Relaxed surfaces of MoWS2Se2 (Pmc21)

Miller indices refer to the conventional cell with roughly a = 3.2 Å, b = 5.6 Å, c = 12.8 Å. A slab's termination, or an adsorbate's site, needn't be the most stable one. Unless it was free, the lattice is the bulk crystal's, which may come from another functional.

A (001) slab (2 Mo, 4 S, 4 Se and 2 W atoms), relaxed in r2SCAN+rVV10 with the first 4 atoms held:
12
Lattice="3.2366 0 0 0 5.6066 0 0 0 24.3447" pbc="T T F"
Se 1.618 0.933 10.594
Se 0 3.738 10.589
S 0 1.865 13.753
S 1.618 4.677 13.751
S 1.618 0.93 7.371
S 0 3.741 7.372
Mo 0 1.862 8.9
W 1.618 4.679 8.893
W 1.618 0.928 15.274
Mo 0 3.745 15.282
Se 0 1.869 16.969
Se 1.618 4.673 16.974

A (100) slab (8 Mo, 16 S, 16 Se and 8 W atoms), relaxed in r2SCAN+rVV10:
48
Lattice="5.6066 0 0 0 12.7613 0 0 0 27.6862" pbc="T T F"
S 1.388 9.257 6.667
Se 3.062 3.079 7.666
Mo 3.322 9.406 7.821
Se 0.826 4.858 8.788
Se 4.646 11.223 8.769
S 0.811 1.569 9.023
S 4.673 7.97 9.04
W 1.139 9.506 9.021
W 4.773 3.124 9.183
Mo 1.895 3.22 10.541
Se 1.844 11.343 10.483
Se 3.734 4.938 10.604
S 1.862 8.021 10.654
Mo 3.716 9.615 10.651
S 3.714 1.666 10.755
S 0.957 1.77 12.231
Se 0.972 4.947 12.157
W 0.892 9.656 12.193
Se 4.641 11.358 12.198
W 4.693 3.275 12.271
S 4.654 8.124 12.269
Mo 1.895 3.296 13.843
S 1.838 8.142 13.802
Mo 3.711 9.676 13.843
Se 1.832 11.371 13.805
S 3.768 1.762 13.885
Se 3.775 4.99 13.881
S 0.952 1.743 15.418
W 0.914 9.656 15.415
W 4.715 3.275 15.494
Se 0.965 4.978 15.488
S 4.649 8.15 15.455
Se 4.635 11.328 15.529
S 1.892 8.046 16.931
S 3.744 1.64 17.032
Mo 1.891 3.234 17.035
Mo 3.712 9.601 17.145
Se 1.873 11.319 17.082
Se 3.763 4.962 17.203
W 0.834 9.505 18.503
S 0.934 1.589 18.647
W 4.467 3.125 18.665
S 4.796 7.95 18.663
Se 0.961 4.842 18.917
Se 4.781 11.239 18.898
Mo 2.285 3.025 19.866
Se 2.544 9.46 20.02
S 4.218 2.877 21.019

A (013) slab (8 Mo, 16 S, 16 Se and 8 W atoms), relaxed in r2SCAN+rVV10 with the first 16 atoms held:
48
Lattice="3.2366 0 0 0 21.1129 0 0 0 28.0318" pbc="T T F"
W 1.618 16.074 11.964
Se 1.618 13.562 12.194
S 1.618 8.672 12.447
W 1.618 6.272 12.537
S 1.618 19.98 13.017
Se 0 4.497 13.319
Mo 0 18.314 13.671
Se 0 15.798 13.884
S 0 10.911 14.148
Mo 0 8.491 14.228
S 0 1.093 14.708
Se 1.618 6.726 15.017
W 1.618 20.54 15.353
Se 1.618 18.029 15.583
S 1.618 13.139 15.835
W 1.618 10.739 15.925
Se 1.618 19.204 6.89
Se 1.618 10.046 7.077
S 0 2.117 7.309
Mo 0 20.918 7.491
S 0 13.396 7.846
W 1.618 11.794 8.546
W 1.618 1.853 9.107
S 1.618 4.249 9.063
S 1.618 15.542 9.638
Se 0 21.082 9.86
Mo 0 13.869 10.279
Se 0 11.262 10.379
Mo 0 4.035 10.838
S 0 6.454 10.761
S 0 17.742 11.319
Se 1.618 2.255 11.603
S 1.618 3.296 16.367
Se 0 8.97 16.716
Mo 0 1.66 17.067
S 0 15.453 17.349
Se 0 20.259 17.278
Mo 0 12.988 17.603
S 0 5.564 17.867
Se 1.618 11.24 18.421
W 1.618 3.923 18.691
Se 1.618 1.427 18.998
W 1.618 15.292 19.095
Mo 0 6.202 20.033
Se 0 13.675 20.13
S 1.618 17.129 20.147
S 1.618 7.852 20.187
Se 0 3.832 20.671

A (012) slab (12 Mo, 24 S, 24 Se and 12 W atoms), relaxed in r2SCAN+rVV10 with the first 26 atoms held:
72
Lattice="6.4731 0 0 0 16.9878 0 0 0 27.3924" pbc="T T F"
S 0 4.924 11.582
S 3.237 4.924 11.582
Se 0 9.765 12.298
Se 3.237 9.765 12.298
S 1.618 14.037 12.283
S 4.855 14.037 12.283
Mo 0 12.273 12.591
Mo 3.237 12.273 12.591
W 1.618 4.401 13.289
W 4.855 4.401 13.289
Se 0 2.505 13.702
Se 3.237 2.505 13.702
S 1.618 6.77 13.68
S 4.855 6.77 13.68
Se 1.618 11.613 14.408
Se 4.855 11.613 14.408
S 0 15.88 14.384
S 3.237 15.88 14.384
W 1.618 14.119 14.683
W 4.855 14.119 14.683
Mo 0 6.238 15.389
Mo 3.237 6.238 15.389
Se 1.618 4.351 15.811
Se 4.855 4.351 15.811
S 0 8.625 15.793
S 3.237 8.625 15.793
Se 0 7.318 6.544
Se 3.237 7.319 6.544
S 0 1.455 7.394
Se 3.237 16.72 7.65
S 1.618 10.466 8.033
S 4.855 10.466 8.033
Mo 0 8.747 8.356
Mo 3.237 8.747 8.356
W 1.57 0.841 9.028
W 4.903 0.841 9.028
Se 0 15.885 9.289
S 1.621 3.153 9.478
S 4.852 3.153 9.478
Se 1.618 7.89 10.062
Se 4.855 7.89 10.062
S 0 12.208 10.19
S 3.237 12.211 10.189
W 1.619 10.448 10.481
W 4.854 10.448 10.481
Mo 3.237 2.539 11.156
Mo 0 2.561 11.191
Se 1.624 0.616 11.504
Se 4.849 0.616 11.504
S 1.618 0.814 16.342
S 4.855 0.814 16.342
Se 0 13.519 16.542
Se 3.237 13.491 16.53
Mo 0 16.027 16.804
Mo 3.237 16.002 16.769
W 1.634 8.134 17.503
W 4.839 8.134 17.503
S 1.636 10.542 17.754
S 4.837 10.542 17.754
Se 0 6.247 17.939
Se 3.237 6.238 17.936
W 1.861 0.898 18.587
W 4.612 0.898 18.587
Se 1.645 15.475 18.736
Se 4.828 15.475 18.736
S 3.237 2.597 19.356
Mo 0 9.978 19.357
Mo 3.237 10.055 19.452
S 0 1.492 19.901
Se 1.626 8.237 20.081
Se 4.847 8.237 20.081
S 3.237 11.655 20.874
